Relaxed crystal structures

VAu2N (I4/mmm), relaxed in r2SCAN:
{"group": "I4/mmm", "cell": {"a": 2.757, "c": 15.867}, "sites": [["V", "2a", 0, 0, 0], ["Au", "4e", 0, 0, 0.1757], ["N", "2b", 0, 0, 0.5]]}

VAu2N (P3m1), relaxed in r2SCAN:
{"group": "P3m1", "cell": {"a": 2.804, "c": 38.732}, "sites": [["V", "1a", 0, 0, 0], ["N", "1b", "1/3", "2/3", 0.0323], ["V", "1a", 0, 0, 0.0667], ["N", "1b", "1/3", "2/3", 0.1002], ["V", "1a", 0, 0, 0.1342], ["N", "1b", "1/3", "2/3", 0.1678], ["V", "1a", 0, 0, 0.2019], ["N", "1b", "1/3", "2/3", 0.2344], ["V", "1a", 0, 0, 0.2705], ["N", "1b", "1/3", "2/3", 0.2978], ["Au", "1b", "1/3", "2/3", 0.3541], ["Au", "1c", "2/3", "1/3", 0.4175], ["Au", "1a", 0, 0, 0.4833], ["Au", "1b", "1/3", "2/3", 0.5489], ["Au", "1c", "2/3", "1/3", 0.6143], ["Au", "1a", 0, 0, 0.6796], ["Au", "1b", "1/3", "2/3", 0.7451], ["Au", "1c", "2/3", "1/3", 0.8109], ["Au", "1a", 0, 0, 0.8773], ["Au", "1b", "1/3", "2/3", 0.9431]]}

VAu2N (Imm2), relaxed in r2SCAN:
{"group": "Imm2", "cell": {"a": 2.768, "b": 2.706, "c": 69.887}, "sites": [["V", "2a", 0, 0, 0], ["N", "2a", 0.5, 0.5, 0.0113], ["V", "2b", 0.5, 0, 0.0336], ["N", "2b", 0, 0.5, 0.0448], ["V", "2a", 0, 0, 0.0672], ["N", "2a", 0.5, 0.5, 0.0782], ["V", "2b", 0.5, 0, 0.1006], ["N", "2b", 0, 0.5, 0.1116], ["V", "2a", 0, 0, 0.1343], ["N", "2a", 0.5, 0.5, 0.1433], ["Au", "2a", 0.5, 0.5, 0.1751], ["Au", "2a", 0, 0, 0.2072], ["Au", "2a", 0.5, 0.5, 0.24], ["Au", "2a", 0, 0, 0.2726], ["Au", "2a", 0.5, 0.5, 0.3053], ["Au", "2a", 0, 0, 0.338], ["Au", "2a", 0.5, 0.5, 0.3706], ["Au", "2a", 0, 0, 0.4032], ["Au", "2a", 0.5, 0.5, 0.436], ["Au", "2a", 0, 0, 0.4694]]}

VAu2N (Pm), relaxed in r2SCAN:
{"group": "Pm", "cell": {"a": 5.25, "b": 2.777, "c": 71.787, "beta": 89.9}, "sites": [["V", "1a", 0, 0, 0], ["V", "1a", 0.5083, 0, 0], ["V", "1b", 0.0036, 0.5, 0.0326], ["V", "1b", 0.503, 0.5, 0.0326], ["V", "1a", 0.0026, 0, 0.0654], ["V", "1a", 0.5025, 0, 0.0654], ["V", "1b", 0.0017, 0.5, 0.0982], ["V", "1b", 0.5017, 0.5, 0.0982], ["V", "1a", 0.0009, 0, 0.1309], ["V", "1a", 0.5009, 0, 0.1309], ["V", "1b", 0.0002, 0.5, 0.1637], ["V", "1b", 0.5002, 0.5, 0.1637], ["V", "1a", -0.0006, 0, 0.1964], ["V", "1a", 0.4994, 0, 0.1964], ["V", "1b", -0.0014, 0.5, 0.2292], ["V", "1b", 0.4986, 0.5, 0.2292], ["V", "1a", -0.0022, 0, 0.2619], ["V", "1a", 0.4978, 0, 0.2619], ["V", "1b", -0.0041, 0.5, 0.2949], ["V", "1b", 0.4981, 0.5, 0.2949], ["N", "1b", 0.2538, 0.5, 0.0101], ["N", "1b", 0.7539, 0.5, 0.0112], ["N", "1a", 0.2531, 0, 0.0434], ["N", "1a", 0.753, 0, 0.0436], ["N", "1b", 0.2523, 0.5, 0.0763], ["N", "1b", 0.7523, 0.5, 0.0763], ["N", "1a", 0.2515, 0, 0.109], ["N", "1a", 0.7515, 0, 0.109], ["N", "1b", 0.2507, 0.5, 0.1418], ["N", "1b", 0.7507, 0.5, 0.1418], ["N", "1a", 0.2499, 0, 0.1746], ["N", "1a", 0.7499, 0, 0.1746], ["N", "1b", 0.2491, 0.5, 0.2073], ["N", "1b", 0.7491, 0.5, 0.2073], ["N", "1a", 0.2483, 0, 0.24], ["N", "1a", 0.7483, 0, 0.24], ["N", "1b", 0.2475, 0.5, 0.2728], ["N", "1b", 0.7475, 0.5, 0.2726], ["N", "1a", 0.2469, 0, 0.304], ["N", "1a", 0.7469, 0, 0.3033], ["Au", "1a", 0.2456, 0, 0.3348], ["Au", "1b", 0.7451, 0.5, 0.3351], ["Au", "1a", 0.5654, 0, 0.368], ["Au", "1b", 0.0687, 0.5, 0.3678], ["Au", "1a", 0.8838, 0, 0.4011], ["Au", "1b", 0.3844, 0.5, 0.4013], ["Au", "1a", 0.1999, 0, 0.4345], ["Au", "1b", 0.7007, 0.5, 0.4345], ["Au", "1a", 0.5154, 0, 0.4678], ["Au", "1b", 0.0157, 0.5, 0.4678], ["Au", "1a", 0.831, 0, 0.5011], ["Au", "1b", 0.331, 0.5, 0.5011], ["Au", "1a", 0.1464, 0, 0.5344], ["Au", "1b", 0.6465, 0.5, 0.5344], ["Au", "1a", 0.4618, 0, 0.5677], ["Au", "1b", -0.0382, 0.5, 0.5677], ["Au", "1a", 0.7772, 0, 0.601], ["Au", "1b", 0.2773, 0.5, 0.601], ["Au", "1a", 0.0923, 0, 0.6343], ["Au", "1b", 0.5925, 0.5, 0.6343], ["Au", "1a", 0.4076, 0, 0.6676], ["Au", "1b", 0.9077, 0.5, 0.6676], ["Au", "1a", 0.7227, 0, 0.7009], ["Au", "1b", 0.2228, 0.5, 0.7009], ["Au", "1a", 0.0381, 0, 0.7342], ["Au", "1b", 0.5381, 0.5, 0.7342], ["Au", "1a", 0.3534, 0, 0.7675], ["Au", "1b", 0.8534, 0.5, 0.7675], ["Au", "1a", 0.6686, 0, 0.8008], ["Au", "1b", 0.1687, 0.5, 0.8007], ["Au", "1a", 0.984, 0, 0.834], ["Au", "1b", 0.4838, 0.5, 0.8341], ["Au", "1a", 0.2993, 0, 0.8674], ["Au", "1b", 0.8002, 0.5, 0.8673], ["Au", "1a", 0.6162, 0, 0.9005], ["Au", "1b", 0.1141, 0.5, 0.9008], ["Au", "1a", 0.927, 0, 0.9347], ["Au", "1b", 0.4352, 0.5, 0.9338], ["Au", "1a", 0.254, 0, 0.9669], ["Au", "1b", 0.7527, 0.5, 0.9702]]}

VAu2N (C2/m), relaxed in r2SCAN:
{"group": "C2/m", "cell": {"a": 96.002, "b": 2.812, "c": 4.802, "beta": 91.73}, "sites": [["V", "4i", 0.1729, 0, 0.0595], ["V", "4i", 0.195, 0, 0.7091], ["V", "4i", 0.2227, 0, 0.7288], ["V", "4i", 0.25, 0, 0.75], ["V", "4i", 0.2771, 0, 0.7716], ["V", "4i", 0.3042, 0, 0.7847], ["Au", "4i", 0.0183, 0, 0.2609], ["Au", "4i", 0.0354, 0, 0.7705], ["Au", "4i", 0.0719, 0, 0.292], ["Au", "4i", 0.0894, 0, 0.8013], ["Au", "4i", 0.1246, 0, 0.3327], ["Au", "4i", 0.1477, 0, 0.7374], ["Au", "4i", 0.3494, 0, 0.7619], ["Au", "4i", 0.3829, 0, 0.172], ["Au", "4i", 0.4017, 0, 0.6922], ["Au", "4i", 0.4377, 0, 0.2134], ["Au", "4i", 0.4548, 0, 0.7238], ["Au", "4i", 0.4914, 0, 0.2448], ["N", "4i", 0.1832, 0, 0.372], ["N", "4i", 0.2095, 0, 0.3877], ["N", "4i", 0.2362, 0, 0.4026], ["N", "4i", 0.2639, 0, 0.0985], ["N", "4i", 0.2908, 0, 0.1125], ["N", "4i", 0.3175, 0, 0.1228]]}
